Relaxed point defects in BeO (P63mc)

Each is one defect in a periodic cell, named by the atoms that it adds and removes. Nearby atoms may have rearranged, and its site needn't be the most stable one. Unless it was free, the lattice is the bulk crystal's, which may come from another functional.

One interstitial H atom (Be52HO52, charge +1), relaxed in r2SCAN:
105
Lattice="6.7263 6.9901 0 -2.6905 9.3202 0 4.0358 2.33 8.7397" pbc="T T T"
H 0.964 2.042 1.417
O 2.692 6.214 1.648
O 4.052 8.547 1.649
O 6.814 8.604 1.6
O 1.331 3.872 1.652
O 4.029 3.882 1.653
O 0.001 6.202 1.65
O 5.388 6.228 1.651
O -1.338 8.515 1.656
O 1.345 8.542 1.651
O -0.03 10.866 1.654
O 2.683 10.872 1.651
O 5.363 10.893 1.651
O 4.025 13.208 1.651
Be 2.711 3.124 2.209
Be 4.03 5.432 2.186
Be 1.351 5.454 2.189
Be 0.018 7.736 2.19
Be 5.291 7.715 2.222
Be 2.685 7.765 2.187
Be 1.366 10.087 2.189
Be 4.023 10.105 2.192
Be 2.687 12.426 2.187
Be 5.363 12.451 2.189
Be 4.03 14.743 2.193
Be -1.233 9.948 2.281
Be 6.666 10.248 2.26
O 2.688 3.105 3.84
O 1.345 5.435 3.832
O 4.039 5.439 3.832
O 0.001 7.76 3.837
O 2.693 7.769 3.832
O 5.39 7.773 3.82
O 8.076 7.751 3.849
O 1.339 10.095 3.831
O 4.031 10.099 3.836
O 6.717 10.106 3.843
O 2.687 12.426 3.835
O 5.377 12.427 3.837
O 4.036 14.754 3.837
Be 1.348 3.893 4.382
Be 4.039 3.886 4.371
Be 2.69 6.216 4.368
Be 5.385 6.207 4.374
Be 1.344 8.54 4.374
Be 6.726 8.545 4.381
Be 4.028 8.551 4.376
Be 0.01 10.874 4.386
Be 2.685 10.874 4.371
Be 5.362 10.883 4.391
Be 4.031 13.201 4.373
Be 6.724 13.2 4.376
Be 5.381 15.508 4.397
O 4.032 3.884 6.022
O 2.686 6.216 6.014
O 5.381 6.217 6.016
O 1.343 8.543 6.02
O 4.036 8.543 6.017
O 6.726 8.545 6.016
O 9.413 8.541 6.02
O 2.687 10.869 6.018
O 5.375 10.874 6.026
O 8.066 10.874 6.018
O 4.034 13.203 6.021
O 6.724 13.201 6.022
O 5.379 15.528 6.028
Be 2.676 3.101 6.532
Be 4.03 5.45 6.53
Be 2.695 12.418 6.531
Be 2.688 7.768 6.552
Be 5.38 7.771 6.55
Be 8.068 7.762 6.556
Be 1.343 10.092 6.553
Be 4.032 10.094 6.556
Be 6.72 10.098 6.556
Be 5.381 12.426 6.552
Be 8.068 12.429 6.552
Be 4.034 14.755 6.552
Be 6.728 14.753 6.558
O 4.031 5.438 8.19
O 6.719 5.432 8.209
O 2.688 7.768 8.205
O 5.381 7.768 8.203
O 8.07 7.764 8.207
O 4.032 10.095 8.208
O 6.723 10.097 8.207
O 9.403 10.09 8.192
O 2.684 12.423 8.194
O 5.378 12.425 8.207
O 8.069 12.426 8.207
O 6.723 14.755 8.208
O 8.068 17.088 8.206
Be 4.004 3.871 8.574
Be 5.38 6.23 8.711
Be 4.032 8.542 8.734
Be 6.727 8.545 8.734
Be 9.412 8.534 8.73
Be 2.688 10.861 8.729
Be 5.378 10.87 8.735
Be 8.061 10.877 8.729
Be 4.047 13.195 8.707
Be 6.724 13.205 8.736
Be 9.405 13.212 8.727
Be 5.38 15.532 8.736
Be 8.066 15.532 8.736

One interstitial H atom (Be52HO52, charge -1), loosely relaxed in r2SCAN:
105
Lattice="6.7263 6.9901 0 -2.6905 9.3202 0 4.0358 2.33 8.7397" pbc="T T T"
Be -0.002 1.356 0.045
Be 5.552 6.315 0.047
Be -1.518 8.642 0.046
H 6.728 6.991 0.503
O 0 10.874 1.645
O 4.033 13.207 1.648
O 1.348 3.891 1.657
O 4.03 3.877 1.654
O 0.004 6.208 1.657
O 2.685 6.212 1.656
O 5.336 6.19 1.74
O -1.301 8.52 1.738
O 1.354 8.542 1.657
O 4.038 8.545 1.65
O 6.726 8.596 1.74
O 2.688 10.875 1.652
O 5.376 10.882 1.656
Be 2.686 3.103 2.179
Be 1.346 5.439 2.179
Be 4.021 5.428 2.199
Be 0.015 7.758 2.196
Be 2.699 7.764 2.178
Be 5.385 7.766 2.212
Be -1.349 10.097 2.207
Be 1.341 10.093 2.179
Be 4.038 10.097 2.178
Be 6.724 10.116 2.198
Be 2.688 12.433 2.18
Be 5.379 12.433 2.176
Be 4.036 14.766 2.207
O 2.684 3.106 3.832
O 1.346 5.441 3.833
O 0.012 7.757 3.85
O 2.7 7.762 3.833
O 1.346 10.092 3.829
O 4.037 10.095 3.831
O 2.693 12.429 3.83
O 5.382 12.43 3.83
O 4.023 5.431 3.853
O 5.376 7.771 3.866
O 8.074 7.77 3.857
O 6.72 10.112 3.853
O 4.037 14.759 3.857
Be 1.336 3.891 4.365
Be 4.032 3.883 4.368
Be 2.691 6.21 4.379
Be 5.374 6.211 4.381
Be 1.352 8.532 4.363
Be 4.035 8.547 4.383
Be 6.727 8.551 4.381
Be 0 10.873 4.37
Be 2.692 10.872 4.361
Be 5.374 10.879 4.375
Be 4.042 13.21 4.365
Be 6.728 13.202 4.372
Be 5.389 15.536 4.378
O 4.036 3.881 6
O 2.691 6.204 6.025
O 5.382 6.212 6.031
O 1.352 8.519 5.993
O 4.033 8.546 6.03
O 6.726 8.549 6.031
O 9.418 8.545 6.001
O 2.691 10.874 5.994
O 5.367 10.88 6.021
O 8.049 10.886 5.995
O 4.056 13.219 5.994
O 6.725 13.202 6.017
O 5.391 15.541 6.026
Be 2.67 3.118 6.526
Be 1.347 10.074 6.524
Be 2.711 12.439 6.525
Be 4.039 5.417 6.584
Be 2.695 7.756 6.56
Be 5.381 7.767 6.569
Be 8.087 7.78 6.585
Be 4.017 10.106 6.584
Be 6.713 10.102 6.558
Be 5.381 12.43 6.558
Be 8.068 12.427 6.556
Be 4.045 14.766 6.561
Be 6.73 14.755 6.555
O 9.308 10.158 8.11
O 2.796 12.488 8.109
O 8.073 16.966 8.108
O 4.04 5.419 8.215
O 6.745 5.46 8.208
O 2.701 7.74 8.204
O 5.381 7.767 8.21
O 8.083 7.782 8.216
O 4.019 10.099 8.214
O 6.698 10.104 8.203
O 5.398 12.431 8.205
O 8.061 12.439 8.203
O 6.723 14.741 8.204
Be 5.368 6.199 8.737
Be 6.744 8.545 8.737
Be 4.027 8.56 8.739
Be 5.347 10.869 8.737
Be 8.044 10.884 8.721
Be 4.057 13.222 8.718
Be 6.728 13.204 8.737
Be 9.436 13.177 8.739
Be 8.078 15.507 8.72
Be 5.396 15.567 8.736

One interstitial B atom (BBe52O52, charge +3), loosely relaxed in r2SCAN:
105
Lattice="6.7263 6.9901 0 -2.6905 9.3202 0 4.0358 2.33 8.7397" pbc="T T T"
B 6.724 6.987 1.481
O 1.345 3.874 1.649
O 4.049 3.91 1.65
O -0.01 6.219 1.648
O 2.701 6.222 1.648
O 5.543 6.309 1.626
O 6.725 8.351 1.621
O 1.318 8.543 1.649
O -1.512 8.636 1.626
O 3.996 8.568 1.641
O 0.039 10.898 1.646
O 2.691 10.873 1.645
O 5.395 10.852 1.646
O 4.036 13.157 1.644
Be 2.711 3.13 2.188
Be 1.347 5.44 2.181
Be 3.888 5.363 2.238
Be 0.145 7.674 2.24
Be 2.664 7.776 2.189
Be 1.385 10.098 2.19
Be 4.015 10.131 2.19
Be 6.732 10.278 2.242
Be 2.672 12.392 2.189
Be 5.389 12.399 2.189
Be 5.157 7.906 2.35
Be -1.119 10.223 2.349
Be 4.032 14.495 2.351
O 2.7 3.113 3.83
O 1.345 5.438 3.818
O 4.045 5.449 3.813
O -0.014 7.767 3.812
O 2.682 7.772 3.826
O 1.345 10.098 3.834
O 4.034 10.096 3.831
O 6.731 10.086 3.81
O 2.694 12.426 3.833
O 5.381 12.417 3.826
O 5.366 7.778 3.863
O 8.088 7.777 3.865
O 4.036 14.738 3.864
Be 1.355 3.894 4.373
Be 4.047 3.883 4.368
Be 2.675 6.227 4.377
Be 5.37 6.21 4.409
Be 1.345 8.548 4.376
Be 3.995 8.564 4.414
Be 6.723 8.563 4.409
Be 0.036 10.896 4.405
Be 2.694 10.872 4.364
Be 5.372 10.871 4.38
Be 4.042 13.161 4.411
Be 6.722 13.187 4.382
Be 5.394 15.521 4.408
O 4.038 3.895 6.012
O 2.688 6.216 6.007
O 5.384 6.217 6.02
O 1.34 8.536 6.007
O 4.028 8.542 6.027
O 6.721 8.549 6.02
O 9.416 8.547 6.03
O 2.696 10.871 6.017
O 5.386 10.872 6.01
O 8.066 10.879 6.003
O 4.043 13.2 6.023
O 6.725 13.204 6.011
O 5.381 15.531 6.018
Be 2.675 3.128 6.489
Be 4.032 5.466 6.521
Be 8.047 7.755 6.524
Be 1.35 10.074 6.49
Be 4.06 10.087 6.521
Be 6.725 10.104 6.55
Be 2.704 12.434 6.491
Be 8.067 12.434 6.543
Be 2.684 7.761 6.551
Be 5.377 7.77 6.559
Be 5.393 12.423 6.553
Be 6.726 14.747 6.551
Be 4.038 14.755 6.556
O 6.727 5.435 8.205
O 4.038 5.451 8.191
O 2.687 7.767 8.204
O 5.381 7.768 8.209
O 8.06 7.763 8.191
O 4.046 10.089 8.192
O 6.727 10.098 8.203
O 9.419 10.099 8.168
O 2.687 12.425 8.171
O 5.38 12.423 8.204
O 8.073 12.427 8.199
O 6.725 14.759 8.202
O 8.073 17.088 8.17
Be 4.036 3.928 8.481
Be 9.381 8.525 8.464
Be 2.728 10.852 8.473
Be 5.392 6.222 8.719
Be 4.035 8.53 8.719
Be 6.715 8.551 8.719
Be 5.388 10.879 8.72
Be 8.048 10.891 8.707
Be 4.061 13.215 8.71
Be 6.726 13.204 8.722
Be 9.406 13.207 8.716
Be 5.382 15.525 8.72
Be 8.068 15.505 8.71

One interstitial B atom (BBe52O52, charge -1), loosely relaxed in r2SCAN:
105
Lattice="6.7263 6.9901 0 -2.6905 9.3202 0 4.0358 2.33 8.7397" pbc="T T T"
Be 1.317 8.539 0.002
Be -0.036 10.868 0.004
Be 2.681 10.856 0.001
Be -0.038 1.191 0.189
O 5.442 5.719 1.523
B 6.543 6.747 1.462
O 2.761 6.242 1.645
O -1.435 8.287 1.627
O 1.409 4.008 1.66
O 0.025 6.203 1.658
O 1.337 8.522 1.658
O 4.124 8.549 1.664
O 6.81 8.985 1.684
O -0.066 10.829 1.666
O 2.664 10.817 1.653
O 5.374 10.93 1.66
O 4.043 13.03 1.66
O 1.313 13.114 1.654
Be 2.657 3.089 2.176
Be 4.037 5.358 2.174
Be 1.407 5.505 2.178
Be 0.004 7.732 2.187
Be 2.767 7.784 2.177
Be 1.298 10.071 2.178
Be 4.058 10.105 2.179
Be 6.767 10.356 2.222
Be 2.661 12.346 2.178
Be 5.4 12.407 2.191
Be 1.125 0.93 2.275
Be 5.651 8.04 2.312
Be 4.031 14.431 2.334
O 2.682 3.122 3.835
O 1.367 5.485 3.837
O 4.056 5.457 3.817
O -0.012 7.778 3.828
O 2.713 7.791 3.827
O 1.333 10.099 3.829
O 4.042 10.124 3.838
O 2.684 12.422 3.835
O 8.051 7.799 3.88
O 5.394 7.854 3.917
O 6.736 10.186 3.884
O 5.387 12.445 3.854
O 4.032 14.706 3.889
Be 1.346 8.54 4.345
Be 1.357 3.933 4.385
Be 4.038 3.899 4.367
Be 2.714 6.241 4.369
Be 5.395 6.256 4.365
Be 4.037 8.581 4.394
Be 6.734 8.614 4.436
Be -0.005 10.889 4.368
Be 2.685 10.874 4.361
Be 5.379 10.902 4.402
Be 4.031 13.174 4.424
Be 6.732 13.22 4.381
Be 5.371 15.547 4.377
O 4.04 3.902 5.996
O 2.694 6.229 6.005
O 5.393 6.239 6.013
O 1.34 8.516 5.972
O 4.024 8.565 6.033
O 9.419 8.553 5.994
O 2.685 10.879 5.992
O 5.371 10.891 6.041
O 8.065 10.911 6.008
O 4.037 13.203 6.033
O 6.722 13.209 6.024
O 5.381 15.541 6.018
O 6.734 8.585 6.052
Be 2.685 3.136 6.525
Be 1.346 10.067 6.487
Be 4.044 5.452 6.586
Be 2.693 7.77 6.557
Be 5.382 7.789 6.566
Be 8.077 7.78 6.563
Be 4.02 10.113 6.581
Be 6.73 10.131 6.579
Be 2.678 12.438 6.554
Be 5.375 12.435 6.58
Be 8.083 12.446 6.565
Be 4.028 14.767 6.565
Be 6.722 14.758 6.553
O 9.337 10.116 8.105
O 8.079 16.961 8.064
O 6.719 5.436 8.207
O 4.045 5.522 8.166
O 2.697 7.765 8.196
O 5.395 7.801 8.202
O 8.061 7.754 8.175
O 4.026 10.102 8.205
O 6.72 10.124 8.221
O 2.723 12.424 8.153
O 5.372 12.427 8.218
O 8.071 12.443 8.211
O 6.714 14.733 8.202
Be 5.361 6.225 8.732
Be 9.541 8.536 8.673
Be 4.036 8.559 8.729
Be 6.757 8.556 8.723
Be 2.53 10.888 8.728
Be 8.093 10.883 8.737
Be 9.456 13.194 8.732
Be 5.373 15.532 8.734
Be 8.07 15.483 8.717

One interstitial B atom (BBe52O52, charge -3), loosely relaxed in r2SCAN:
105
Lattice="6.7263 6.9901 0 -2.6905 9.3202 0 4.0358 2.33 8.7397" pbc="T T T"
Be 4.072 8.551 0.006
Be -0.043 10.832 0.041
Be 2.694 10.867 0.002
Be -0.073 1.12 0.268
Be -1.887 8.599 0.311
O 4.66 6.455 1.321
B 6.129 6.529 1.531
O 4.051 3.909 1.621
O 1.398 3.961 1.644
O 1.445 8.561 1.647
O 0.102 10.929 1.617
O 2.715 10.911 1.646
O 0.003 6.191 1.656
O 2.512 6.239 1.651
O -1.077 8.466 1.733
O 4.075 8.692 1.658
O 6.804 8.878 1.696
O 5.409 10.933 1.653
O 4.096 13.103 1.65
Be 2.7 3.087 2.136
Be 3.898 5.453 2.123
Be 2.782 7.79 2.142
Be 1.344 10.119 2.143
Be 1.313 5.453 2.184
Be 0.154 7.745 2.182
Be 4.059 10.174 2.178
Be 6.784 10.265 2.196
Be 5.409 12.423 2.184
Be 2.707 12.462 2.16
Be 7.554 7.497 2.256
Be 5.513 7.996 2.259
Be 4.282 14.62 2.264
O 2.704 3.122 3.814
O 1.369 5.45 3.847
O 4.061 5.454 3.784
O 2.742 7.785 3.818
O 1.362 10.095 3.816
O 4.053 10.142 3.845
O 2.707 12.437 3.826
O 0.074 7.741 3.852
O 8.036 7.743 3.862
O 5.378 7.859 3.9
O 6.752 10.159 3.865
O 5.414 12.423 3.858
O 4.132 14.666 3.938
Be 4.063 3.903 4.343
Be 2.731 6.235 4.348
Be 5.458 6.23 4.258
Be 1.386 8.535 4.34
Be -0.012 10.865 4.294
Be 1.371 3.906 4.366
Be 4.047 8.583 4.388
Be 6.738 8.585 4.385
Be 2.697 10.891 4.36
Be 5.403 10.889 4.397
Be 4.06 13.168 4.421
Be 6.756 13.202 4.389
Be 5.43 15.504 4.377
O 9.421 8.55 5.945
O 4.06 3.894 5.978
O 2.707 6.219 5.987
O 5.415 6.221 5.977
O 1.366 8.509 5.961
O 4.033 8.548 6.019
O 6.74 8.573 6.009
O 2.703 10.874 5.99
O 5.399 10.878 6.028
O 8.083 10.897 5.989
O 6.742 13.194 6.028
O 5.415 15.511 6.009
O 4.042 13.166 6.054
Be 2.71 3.133 6.503
Be 5.397 7.767 6.541
Be 8.079 7.756 6.504
Be 1.363 10.071 6.473
Be 4.041 14.742 6.544
Be 4.067 5.446 6.569
Be 2.706 7.766 6.554
Be 4.041 10.097 6.611
Be 6.75 10.109 6.571
Be 2.676 12.403 6.617
Be 5.39 12.415 6.586
Be 8.101 12.432 6.561
Be 6.748 14.75 6.551
O 8.047 16.949 8.014
O 4.051 5.551 8.142
O 8.024 7.697 8.08
O 9.368 10.149 8.07
O 6.721 5.415 8.181
O 2.701 7.769 8.183
O 5.404 7.764 8.171
O 4.153 10.031 8.172
O 6.766 10.105 8.204
O 2.673 12.392 8.219
O 5.397 12.413 8.202
O 8.085 12.452 8.194
O 6.727 14.73 8.19
Be 9.397 8.564 8.642
Be 5.371 6.206 8.713
Be 6.746 8.539 8.731
Be 4.058 8.563 8.718
Be 5.375 10.853 8.737
Be 9.471 13.205 8.72
Be 5.373 15.526 8.7
Be 8.082 15.523 8.721

One interstitial B atom (BBe52O52, charge -2, atomic moments summing to 0.7 μB), loosely relaxed in r2SCAN:
105
Lattice="6.7263 6.9901 0 -2.6905 9.3202 0 4.0358 2.33 8.7397" pbc="T T T"
Be 1.326 8.542 0.009
Be -0.056 10.853 0.025
Be 2.682 10.88 0.005
Be 1.324 13.198 0.002
Be 4.047 13.189 0.009
Be -1.593 8.611 0.148
Be -0.13 1.09 0.246
O 5.311 5.527 1.417
B 6.031 6.767 1.497
O 2.752 6.233 1.638
O 1.398 3.958 1.651
O 0.073 6.186 1.661
O -1.148 8.386 1.709
O 1.422 8.529 1.662
O 4.047 8.656 1.664
O 6.811 8.846 1.713
O -0.025 10.816 1.652
O 2.68 10.883 1.65
O 5.398 10.915 1.663
O 1.262 13.06 1.656
O 4.128 13.102 1.671
Be 2.64 3.021 2.171
Be 3.992 5.304 2.162
Be 1.413 5.464 2.171
Be 0.13 7.718 2.204
Be 2.783 7.795 2.179
Be -1.603 9.951 2.213
Be 1.321 10.087 2.168
Be 4.036 10.166 2.184
Be 6.778 10.26 2.198
Be 2.694 12.423 2.166
Be 5.442 12.417 2.194
Be 5.469 8.089 2.348
Be 4.172 14.655 2.264
O 2.681 3.104 3.84
O 1.387 5.47 3.832
O 4.059 5.453 3.804
O 2.729 7.792 3.839
O 1.35 10.1 3.831
O 4.04 10.148 3.849
O 2.698 12.443 3.827
O 0.047 7.755 3.861
O 8.042 7.752 3.867
O 6.741 10.171 3.866
O 5.411 12.446 3.861
O 4.068 14.723 3.882
O 5.373 7.903 3.966
Be 5.411 6.275 4.314
Be -0.014 10.863 4.342
Be 1.358 3.922 4.367
Be 4.048 3.898 4.358
Be 2.729 6.241 4.368
Be 1.369 8.543 4.364
Be 4.03 8.607 4.425
Be 6.745 8.606 4.413
Be 2.688 10.9 4.365
Be 5.391 10.905 4.399
Be 4.044 13.197 4.4
Be 6.756 13.212 4.392
Be 5.403 15.523 4.383
O 4.044 3.907 5.986
O 2.698 6.235 6.005
O 5.398 6.243 5.998
O 1.354 8.53 5.991
O 9.421 8.546 5.98
O 6.74 8.59 6.037
O 2.691 10.89 5.997
O 5.378 10.894 6.038
O 8.059 10.919 5.985
O 4.032 13.201 6.036
O 6.729 13.212 6.035
O 5.392 15.529 6.022
O 4.02 8.576 6.051
Be 2.681 3.146 6.491
Be 8.069 7.775 6.535
Be 1.365 10.083 6.502
Be 4.05 5.458 6.586
Be 2.698 7.778 6.575
Be 5.387 7.79 6.558
Be 4.024 10.123 6.611
Be 6.735 10.132 6.573
Be 2.667 12.435 6.583
Be 5.374 12.438 6.583
Be 8.088 12.449 6.564
Be 4.026 14.764 6.558
Be 6.734 14.765 6.564
O 9.309 10.15 8.044
O 8.033 7.749 8.131
O 8.095 16.987 8.077
O 6.712 5.425 8.195
O 4.039 5.551 8.16
O 2.699 7.779 8.206
O 5.405 7.794 8.197
O 4.068 10.091 8.209
O 6.727 10.127 8.211
O 2.673 12.414 8.193
O 5.374 12.435 8.217
O 8.069 12.465 8.203
O 6.72 14.755 8.211
Be 9.485 8.505 8.616
Be 5.359 6.214 8.724
Be 4.052 8.57 8.732
Be 6.754 8.56 8.712
Be 8.084 10.905 8.731
Be 9.46 13.209 8.732

One interstitial B atom (BBe52O52, atomic moments summing to 0.8 μB), loosely relaxed in r2SCAN:
105
Lattice="6.7263 6.9901 0 -2.6905 9.3202 0 4.0358 2.33 8.7397" pbc="T T T"
B 5.668 6.073 1.375
O 1.353 3.877 1.643
O -0.002 6.208 1.635
O 2.582 6.208 1.629
O -1.202 8.534 1.632
O 1.394 8.56 1.642
O 4.007 8.668 1.633
O 0.007 10.886 1.642
O 2.676 10.927 1.638
O 5.412 10.858 1.643
O 4.112 13.115 1.629
O 4.033 3.94 1.657
O 6.703 8.518 1.666
Be 2.691 3.096 2.177
Be 1.297 5.434 2.173
O 4.84 6.536 2.243
Be 0.091 7.764 2.17
Be 2.719 7.778 2.172
Be -1.329 10.077 2.176
Be 1.359 10.111 2.168
Be 6.752 10.099 2.176
Be 4.014 10.174 2.169
Be 5.423 12.38 2.178
Be 2.703 12.468 2.177
Be 4.336 14.603 2.211
Be 3.769 5.396 2.343
Be 5.299 8.038 2.349
O 2.693 3.093 3.828
O 1.335 5.444 3.83
O 0.025 7.763 3.816
O 2.724 7.766 3.828
O 8.08 7.767 3.827
O 1.363 10.103 3.819
O 4.046 10.132 3.822
O 6.75 10.118 3.823
O 5.395 12.43 3.831
O 2.697 12.45 3.821
O 4.076 14.746 3.828
O 3.937 5.371 3.956
O 5.408 7.907 3.96
Be 5.365 6.238 4.298
Be 1.368 8.536 4.336
Be 0.01 10.866 4.345
Be 2.713 10.9 4.338
Be 1.354 3.899 4.358
Be 4.033 3.856 4.402
Be 2.663 6.221 4.419
Be 4.03 8.592 4.414
Be 6.764 8.589 4.408
Be 5.399 10.885 4.37
Be 4.045 13.206 4.376
Be 6.73 13.208 4.369
Be 5.402 15.535 4.362
O 4.059 3.868 6.026
O 2.689 6.221 6.044
O 5.396 6.22 5.996
O 1.365 8.521 5.965
O 9.44 8.544 5.995
O 4.033 8.564 6.038
O 6.755 8.568 6.03
O 2.736 10.892 5.968
O 5.407 10.882 6.016
O 8.085 10.891 5.998
O 4.048 13.206 6.019
O 6.734 13.213 6.016
O 5.396 15.533 5.994
Be 1.416 10.072 6.442
Be 2.702 3.133 6.51
Be 4.056 5.438 6.538
Be 5.394 7.771 6.533
Be 8.072 7.758 6.506
Be 4.045 14.764 6.538
Be 6.741 14.768 6.535
Be 2.703 7.769 6.556
Be 4.063 10.111 6.55
Be 6.751 10.111 6.557
Be 2.708 12.424 6.551
Be 5.395 12.436 6.55
Be 8.076 12.438 6.558
O 1.479 10.039 8.019
O 8.064 7.758 8.125
O 9.427 10.13 8.128
O 4.055 5.429 8.197
O 6.744 5.439 8.198
O 2.72 7.753 8.192
O 5.395 7.759 8.183
O 4.085 10.097 8.191
O 6.753 10.106 8.204
O 2.702 12.421 8.202
O 5.397 12.437 8.198
O 8.078 12.446 8.196
O 6.743 14.778 8.19
Be 9.506 8.506 8.381
Be 4.035 3.869 8.725
Be 5.395 6.211 8.721
Be 4.059 8.539 8.717
Be 6.736 8.542 8.715
Be 2.732 10.859 8.705
Be 5.412 10.884 8.733
Be 8.091 10.893 8.725
Be 4.047 13.207 8.73
Be 6.735 13.228 8.728
Be 9.438 13.2 8.725
Be 8.111 15.536 8.701
Be 5.397 15.563 8.72

One interstitial B atom (BBe52O52, charge +2, atomic moments summing to 0.7 μB), loosely relaxed in r2SCAN:
105
Lattice="6.7263 6.9901 0 -2.6905 9.3202 0 4.0358 2.33 8.7397" pbc="T T T"
B 6.721 6.991 1.252
O 4.054 3.908 1.65
O -0.012 6.224 1.646
O 2.704 6.219 1.648
O 1.316 8.546 1.648
O 5.391 10.847 1.646
O 2.69 10.874 1.645
O 1.341 3.871 1.65
O 5.508 6.29 1.691
O 6.725 8.396 1.686
O -1.477 8.62 1.683
O 4.014 8.552 1.651
O 0.018 10.889 1.651
O 4.041 13.183 1.651
Be 2.708 3.129 2.184
Be 1.344 5.44 2.179
Be 3.957 5.4 2.214
Be 0.076 7.715 2.215
Be 2.665 7.772 2.187
Be 1.37 10.1 2.186
Be 4.02 10.116 2.188
Be 6.728 10.189 2.215
Be 2.684 12.403 2.186
Be 5.391 12.4 2.186
Be 5.214 7.866 2.35
Be -1.181 10.193 2.343
Be 4.035 14.567 2.345
O 2.697 3.114 3.826
O 1.345 5.44 3.818
O 4.046 5.448 3.818
O -0.015 7.768 3.817
O 2.686 7.769 3.826
O 1.344 10.097 3.83
O 4.035 10.093 3.83
O 6.727 10.085 3.817
O 2.695 12.428 3.83
O 5.383 12.417 3.826
O 5.363 7.778 3.888
O 8.088 7.778 3.883
O 4.037 14.739 3.882
Be 1.345 3.894 4.362
Be 4.043 3.887 4.361
Be 2.681 6.22 4.372
Be 5.371 6.21 4.414
Be 1.344 8.539 4.364
Be 4.001 8.56 4.414
Be 6.725 8.56 4.414
Be 0.03 10.893 4.397
Be 2.694 10.872 4.357
Be 5.375 10.87 4.375
Be 4.046 13.17 4.401
Be 6.725 13.193 4.373
Be 5.392 15.526 4.412
O 4.039 3.893 6
O 2.69 6.211 6.011
O 5.383 6.215 6.033
O 1.342 8.527 5.994
O 4.026 8.545 6.035
O 6.724 8.549 6.032
O 9.42 8.549 6.017
O 2.694 10.872 6.001
O 5.379 10.873 6.013
O 8.057 10.882 5.992
O 4.052 13.205 6.013
O 6.725 13.204 6.01
O 5.386 15.535 6.029
Be 2.67 3.129 6.482
Be 4.033 5.45 6.535
Be 8.064 7.765 6.541
Be 1.351 10.069 6.484
Be 4.045 10.095 6.536
Be 2.711 12.437 6.485
Be 8.066 12.431 6.543
Be 2.684 7.758 6.552
Be 5.377 7.771 6.566
Be 6.72 10.106 6.552
Be 5.391 12.425 6.553
Be 6.729 14.747 6.553
Be 4.042 14.757 6.56
O 9.374 10.126 8.125
O 2.73 12.451 8.129
O 8.074 17.036 8.127
O 4.039 5.427 8.2
O 6.736 5.446 8.21
O 2.692 7.752 8.205
O 5.381 7.768 8.213
O 8.08 7.778 8.202
O 4.025 10.101 8.201
O 6.715 10.102 8.205
O 5.385 12.428 8.206
O 8.069 12.428 8.199
O 6.727 14.752 8.205
Be 4.035 3.873 8.527
Be 9.431 8.554 8.519
Be 2.679 10.88 8.527
Be 5.387 6.214 8.727
Be 4.029 8.538 8.724
Be 6.723 8.553 8.726
Be 5.373 10.88 8.724
Be 8.045 10.889 8.709
Be 4.06 13.219 8.709
Be 6.728 13.203 8.725
Be 9.413 13.193 8.722
Be 5.393 15.539 8.725
Be 8.074 15.503 8.71

One interstitial N atom (Be52NO52, charge -3), loosely relaxed in r2SCAN:
105
Lattice="6.7263 6.9901 0 -2.6905 9.3202 0 4.0358 2.33 8.7397" pbc="T T T"
Be 0.012 6.238 -0.001
Be 1.351 8.518 0.011
Be 2.69 10.877 0.008
Be 5.405 10.892 0.012
Be 1.319 13.214 0.001
Be 5.555 6.322 0.25
Be 0.01 1.34 0.262
Be -1.504 8.634 0.262
N 6.738 6.974 1.227
O 4.096 8.554 1.629
O -0.016 10.827 1.627
O 3.992 13.262 1.629
O 3.937 3.752 1.657
O 1.375 3.95 1.659
O 4.981 5.921 1.745
O 0.042 6.153 1.661
O 2.606 6.206 1.659
O -0.84 8.395 1.728
O 1.533 8.528 1.66
O 6.632 9.026 1.733
O 2.691 10.879 1.651
O 5.31 11.033 1.661
Be 5.606 7.823 2.091
Be -1.383 9.854 2.094
Be 3.825 14.915 2.095
Be 2.613 3.013 2.172
Be 3.807 5.272 2.248
Be 1.341 5.434 2.188
Be 0.268 7.661 2.247
Be 2.822 7.745 2.172
Be 1.343 10.068 2.159
Be 4.064 10.108 2.16
Be 6.688 10.363 2.243
Be 2.664 12.446 2.161
Be 5.335 12.548 2.17
O 2.657 3.073 3.844
O 8.064 7.742 3.82
O 2.739 7.753 3.846
O 5.403 7.771 3.827
O 1.351 10.082 3.827
O 4.046 10.106 3.828
O 2.676 12.43 3.828
O 5.369 12.473 3.844
O 4.017 14.772 3.816
O 1.344 5.438 3.86
O 3.955 5.38 3.905
O 0.086 7.724 3.903
O 6.714 10.19 3.901
Be 5.356 6.212 4.317
Be 6.737 8.561 4.313
Be 4.019 13.24 4.346
Be 5.391 15.515 4.311
Be 1.344 3.892 4.4
Be 4.007 3.852 4.398
Be 2.683 6.21 4.409
Be 1.388 8.533 4.385
Be 4.077 8.541 4.351
Be -0.025 10.838 4.353
Be 2.692 10.872 4.358
Be 5.365 10.913 4.389
Be 6.732 13.197 4.404
O 4.029 3.868 6.02
O 2.677 6.222 6.039
O 5.376 6.214 5.997
O 1.361 8.531 6.012
O 4.043 8.546 6.006
O 9.413 8.531 5.995
O 6.728 8.556 5.998
O 2.694 10.872 5.993
O 5.372 10.892 6.025
O 8.069 10.89 6.023
O 4.041 13.214 5.992
O 6.725 13.194 6.043
O 5.386 15.522 5.997
Be 5.389 7.766 6.543
Be 4.029 14.762 6.542
Be 2.687 3.094 6.576
Be 4.037 5.427 6.591
Be 2.702 7.776 6.572
Be 8.074 7.763 6.573
Be 1.346 10.095 6.563
Be 4.03 10.103 6.59
Be 6.727 10.096 6.557
Be 2.692 12.426 6.567
Be 5.369 12.432 6.57
Be 8.076 12.429 6.586
Be 6.725 14.763 6.555
O 9.355 10.128 8.138
O 2.761 12.459 8.13
O 8.07 17.016 8.125
O 6.716 5.431 8.184
O 4.032 5.51 8.181
O 8.011 7.724 8.173
O 2.694 7.785 8.2
O 5.383 7.767 8.181
O 4.101 10.065 8.179
O 6.737 10.091 8.191
O 5.399 12.421 8.206
O 8.07 12.446 8.215
O 6.712 14.746 8.2
Be 5.358 6.209 8.732
Be 6.742 8.524 8.734
Be 8.093 10.869 8.731
Be 4.024 13.19 8.727
Be 8.061 15.559 8.723
